Relaxed structures: Pnma Sb2Se3(101) on P-3m1 BaMg2Sb2(0001)

2 cells of Sb2Se3(101) on 7 of BaMg2Sb2(0001), with [010] along [1-100]; the film is strained by +3.6% and +0.0% in the plane and −1.3% along its normal. The learned potential PET-MAD placed the film on the substrate, for up to three pairs of terminations. DFT then relaxed up to 6 Å on each side of the interface, with the rest of the substrate held and the rest of the film rigid, and the same atoms of each slab alone.

The interface (21 Ba, 42 Mg, 90 Sb and 72 Se atoms), relaxed in r2SCAN+rVV10:
225
Lattice="0 8.2721 0 -16.7156 -4.136 0 0 0 64" pbc="T T F"
Mg -14.332 -2.755 7.569
Mg -11.944 1.381 7.569
Mg -7.168 1.381 7.569
Mg -2.392 1.381 7.569
Mg -9.556 5.517 7.569
Mg -4.78 5.517 7.569
Mg -0.004 5.517 7.569
Sb -11.942 -1.378 8.103
Sb -7.166 -1.378 8.103
Sb -14.33 2.758 8.103
Sb -9.554 2.758 8.103
Sb -4.778 2.758 8.103
Sb -0.002 2.758 8.103
Sb -2.39 6.894 8.103
Ba -14.326 0.003 10.407
Ba -9.55 0.003 10.407
Ba -4.775 0.003 10.407
Ba 0.001 0.003 10.407
Ba -11.938 4.139 10.407
Ba -7.162 4.139 10.407
Ba -2.387 4.139 10.407
Sb -14.328 -2.757 12.59
Sb -11.94 1.379 12.59
Sb -7.164 1.379 12.59
Sb -2.388 1.379 12.59
Sb -9.552 5.515 12.59
Sb -4.776 5.515 12.59
Sb 0 5.515 12.59
Mg -11.94 -1.379 13.467
Mg -7.164 -1.379 13.467
Mg -14.328 2.757 13.467
Mg -9.552 2.757 13.467
Mg -4.776 2.757 13.467
Mg 0 2.757 13.467
Mg -2.388 6.893 13.467
Mg -14.328 -2.757 15.485
Mg -11.94 1.379 15.485
Mg -7.164 1.379 15.485
Mg -2.388 1.379 15.485
Mg -9.552 5.515 15.485
Mg -4.776 5.515 15.485
Mg 0 5.515 15.485
Sb -11.94 -1.379 16.363
Sb -7.164 -1.379 16.363
Sb -14.328 2.757 16.363
Sb -9.552 2.757 16.363
Sb -4.776 2.757 16.363
Sb 0 2.757 16.363
Sb -2.388 6.893 16.363
Ba -14.328 0 18.551
Ba -9.552 0 18.551
Ba -4.776 0 18.551
Ba 0 0 18.551
Ba -11.94 4.136 18.551
Ba -7.164 4.136 18.551
Ba -2.388 4.136 18.551
Sb -14.328 -2.757 20.739
Sb -11.94 1.379 20.739
Sb -7.164 1.379 20.739
Sb -2.388 1.379 20.739
Sb -9.552 5.515 20.739
Sb -4.776 5.515 20.739
Sb 0 5.515 20.739
Mg -11.94 -1.379 21.616
Mg -7.164 -1.379 21.616
Mg -14.328 2.757 21.616
Mg -9.552 2.757 21.616
Mg -4.776 2.757 21.616
Mg 0 2.757 21.616
Mg -2.388 6.893 21.616
Mg -14.328 -2.757 23.634
Mg -11.94 1.379 23.634
Mg -7.164 1.379 23.634
Mg -2.388 1.379 23.634
Mg -9.552 5.515 23.634
Mg -4.776 5.515 23.634
Mg 0 5.515 23.634
Sb -11.94 -1.379 24.512
Sb -7.164 -1.379 24.512
Sb -14.328 2.757 24.512
Sb -9.552 2.757 24.512
Sb -4.776 2.757 24.512
Sb 0 2.757 24.512
Sb -2.388 6.893 24.512
Ba -14.315 -0.03 26.739
Ba -9.536 0.004 26.681
Ba -4.78 -0.005 26.666
Ba -0.036 0.07 26.74
Ba -11.958 4.082 26.655
Ba -7.138 4.117 26.691
Ba -2.438 4.162 26.699
Sb -9.625 5.445 28.684
Sb -7.142 1.326 28.809
Sb -2.458 1.427 28.805
Sb -4.744 5.552 28.854
Sb -11.93 1.34 28.989
Sb 0.001 5.606 29.043
Sb -14.418 -2.686 29.415
Mg -7.181 -1.442 29.549
Mg -11.884 -1.411 29.591
Mg -9.493 2.715 29.639
Mg -14.188 2.799 29.62
Mg -4.829 2.774 29.606
Mg -0.249 2.778 29.788
Mg -2.525 7.087 29.866
Se -8.45 6.026 31.772
Sb -16.311 1.594 31.945
Se -9.02 2.012 32.138
Se -4.934 3.781 32.08
Se -4.857 -0.218 32.179
Se -0.892 3.464 32.298
Se -1.45 7.494 32.323
Sb -15.665 -2.498 32.928
Sb -7.473 3.864 33.136
Sb -7.361 -0.369 33.301
Se -13.824 -0.642 33.663
Sb -3.949 1.979 33.805
Se -13.583 3.708 33.813
Sb -3.725 6.266 33.897
Sb -11.754 -2.604 34.458
Sb -11.243 1.659 34.46
Se -6.211 6.022 35.008
Se -6.22 1.823 35.077
Se -9.718 -0.383 35.294
Se -16.399 1.595 35.346
Se -9.751 3.718 35.285
Se -16.521 -2.568 35.453
Se -3.206 -0.287 35.976
Se -3.239 3.867 36.027
Sb -14.832 -0.447 36.135
Sb -14.674 3.467 36.207
Se -12.58 1.56 36.756
Se -12.506 -2.5 36.889
Sb -5.631 -0.35 37.006
Sb -5.631 3.786 37.006
Sb -10.136 -0.309 37.96
Sb -10.136 3.827 37.96
Se -8.391 1.764 38.085
Se -8.391 5.9 38.085
Sb -2.294 1.784 38.425
Sb -2.294 5.92 38.425
Se -4.944 1.771 38.803
Se -4.944 5.907 38.803
Se -15.822 -2.374 39.049
Se -15.822 1.762 39.049
Se -2.185 -0.292 40.164
Se -2.185 3.844 40.164
Se -13.058 -0.308 40.413
Se -13.058 3.828 40.413
Sb -15.708 -0.312 40.791
Sb -15.708 3.824 40.791
Se -9.604 -0.302 41.145
Se -9.604 3.834 41.145
Sb -7.859 1.772 41.265
Sb -7.859 5.908 41.265
Sb -12.373 -2.328 42.211
Se -5.523 -0.291 42.228
Sb -12.373 1.808 42.211
Se -5.523 3.845 42.228
Sb -3.412 1.791 42.831
Sb -3.412 5.927 42.831
Se -14.799 -2.366 43.133
Se -14.799 1.77 43.133
Se -1.624 -0.293 43.568
Se -1.624 3.843 43.568
Se -8.27 1.758 43.9
Se -8.27 5.894 43.9
Se -11.818 -0.304 44.32
Se -11.818 3.832 44.32
Sb -6.482 -0.332 44.638
Sb -6.482 3.804 44.638
Sb -14.241 -0.35 45.247
Se -4.372 1.754 45.238
Sb -14.241 3.786 45.247
Se -4.372 5.89 45.238
Sb -2.031 -0.309 46.201
Sb -2.031 3.827 46.201
Se -0.286 1.764 46.327
Se -0.286 5.9 46.327
Sb -10.905 -2.352 46.666
Sb -10.905 1.784 46.666
Se -13.554 -2.365 47.044
Se -13.554 1.771 47.044
Se -7.717 1.762 47.291
Se -7.717 5.898 47.291
Se -10.795 -0.292 48.406
Se -10.795 3.844 48.406
Se -4.953 -0.308 48.654
Se -4.953 3.829 48.654
Sb -7.603 -0.312 49.032
Sb -7.603 3.824 49.032
Se -1.498 -0.302 49.387
Se -1.498 3.834 49.387
Sb -16.47 -2.364 49.506
Sb -16.47 1.772 49.506
Se -14.133 -0.291 50.47
Sb -4.268 1.808 50.452
Se -14.133 3.845 50.47
Sb -4.268 5.944 50.452
Sb -12.046 -2.34 51.068
Sb -12.046 1.796 51.068
Se -6.714 1.773 51.321
Se -6.714 5.909 51.321
Se -10.219 -0.291 51.793
Se -10.219 3.845 51.793
Se -0.156 1.773 52.166
Se -0.156 5.909 52.166
Se -3.737 -0.299 52.466
Se -3.737 3.837 52.466
Sb -15.099 -0.29 52.864
Sb -15.099 3.846 52.864
Se -13.003 -2.364 53.456
Sb -6.114 -0.301 53.479
Se -13.003 1.772 53.456
Sb -6.114 3.835 53.479
Sb -10.551 -0.294 54.384
Sb -10.551 3.842 54.384
Se -8.895 1.771 54.788
Sb -2.751 1.778 54.818
Se -8.895 5.907 54.788
Sb -2.751 5.914 54.818
Se -5.364 1.769 55.251
Se -5.364 5.905 55.251
Se -2.25 -0.298 56.425
Se -2.25 3.838 56.425

The strained slab of Pnma Sb2Se3(101) alone (48 Sb and 72 Se atoms), relaxed in r2SCAN+rVV10:
120
Lattice="0 8.2721 0 -16.7156 -4.136 0 0 0 38.4" pbc="T T F"
Se -7.683 1.793 6.487
Se -7.685 5.93 6.485
Se -4.583 -0.269 7.657
Se -4.584 3.865 7.658
Sb -7.187 -0.28 8.099
Sb -7.188 3.858 8.099
Se -1.003 3.857 8.141
Se -1.003 7.993 8.141
Sb -16.054 -2.346 8.523
Sb -16.053 1.79 8.52
Sb -3.816 1.803 9.425
Sb -3.819 5.94 9.427
Se -13.609 -0.28 9.47
Se -13.608 3.856 9.468
Sb -11.517 -2.347 10.072
Sb -11.517 1.789 10.075
Se -6.181 1.792 10.462
Se -6.185 5.928 10.464
Se -9.733 -0.28 10.777
Se -9.732 3.856 10.777
Se -16.406 -2.347 11.104
Se -16.406 1.788 11.102
Se -3.197 -0.279 11.566
Se -3.197 3.856 11.565
Sb -14.582 -0.281 11.857
Sb -14.581 3.855 11.855
Se -12.509 -2.346 12.455
Sb -5.626 -0.325 12.475
Se -12.51 1.789 12.458
Sb -5.626 3.811 12.475
Sb -10.131 -0.284 13.429
Sb -10.131 3.852 13.429
Se -8.386 1.789 13.554
Se -8.386 5.925 13.554
Sb -2.289 1.809 13.894
Sb -2.289 5.945 13.894
Se -4.939 1.796 14.272
Se -4.939 5.932 14.272
Se -15.817 -2.349 14.519
Se -15.817 1.787 14.519
Se -2.18 -0.267 15.634
Se -2.18 3.869 15.634
Se -13.053 -0.283 15.882
Se -13.053 3.853 15.882
Sb -15.703 -0.287 16.26
Sb -15.703 3.849 16.26
Se -9.599 -0.277 16.615
Se -9.599 3.859 16.615
Sb -7.854 1.797 16.734
Sb -7.854 5.933 16.734
Sb -12.368 -2.303 17.68
Se -5.518 -0.266 17.698
Sb -12.368 1.833 17.68
Se -5.518 3.87 17.698
Sb -3.407 1.816 18.3
Sb -3.407 5.952 18.3
Se -14.794 -2.341 18.602
Se -14.794 1.795 18.602
Se -1.619 -0.268 19.037
Se -1.619 3.868 19.037
Se -8.265 1.783 19.369
Se -8.265 5.919 19.369
Se -11.813 -0.279 19.789
Se -11.813 3.857 19.789
Sb -6.477 -0.307 20.107
Sb -6.477 3.829 20.107
Sb -14.236 -0.325 20.716
Se -4.367 1.778 20.708
Sb -14.236 3.811 20.716
Se -4.367 5.915 20.708
Sb -2.026 -0.284 21.67
Sb -2.026 3.852 21.67
Se -0.281 1.789 21.796
Se -0.281 5.925 21.796
Sb -10.899 -2.328 22.136
Sb -10.899 1.809 22.136
Se -13.549 -2.34 22.513
Se -13.549 1.796 22.513
Se -7.712 1.787 22.76
Se -7.712 5.923 22.76
Se -10.79 -0.267 23.875
Se -10.79 3.869 23.875
Se -4.948 -0.283 24.123
Se -4.948 3.853 24.123
Sb -7.598 -0.287 24.501
Sb -7.598 3.849 24.501
Se -1.494 -0.277 24.856
Se -1.494 3.859 24.856
Sb -16.465 -2.339 24.975
Sb -16.465 1.797 24.975
Se -14.128 -0.266 25.939
Sb -4.263 1.833 25.921
Se -14.128 3.87 25.939
Sb -4.263 5.969 25.921
Sb -12.041 -2.315 26.538
Sb -12.041 1.821 26.538
Se -6.709 1.798 26.791
Se -6.709 5.934 26.791
Se -10.214 -0.266 27.262
Se -10.214 3.87 27.262
Se -0.151 1.798 27.636
Se -0.151 5.934 27.636
Se -3.732 -0.274 27.935
Se -3.732 3.862 27.935
Sb -15.094 -0.265 28.334
Sb -15.094 3.87 28.334
Se -12.998 -2.339 28.925
Sb -6.109 -0.276 28.948
Se -12.998 1.797 28.925
Sb -6.109 3.86 28.948
Sb -10.546 -0.269 29.853
Sb -10.546 3.867 29.853
Se -8.89 1.796 30.257
Sb -2.746 1.803 30.287
Se -8.89 5.932 30.257
Sb -2.746 5.939 30.287
Se -5.359 1.794 30.72
Se -5.359 5.93 30.72
Se -2.245 -0.273 31.895
Se -2.245 3.863 31.895
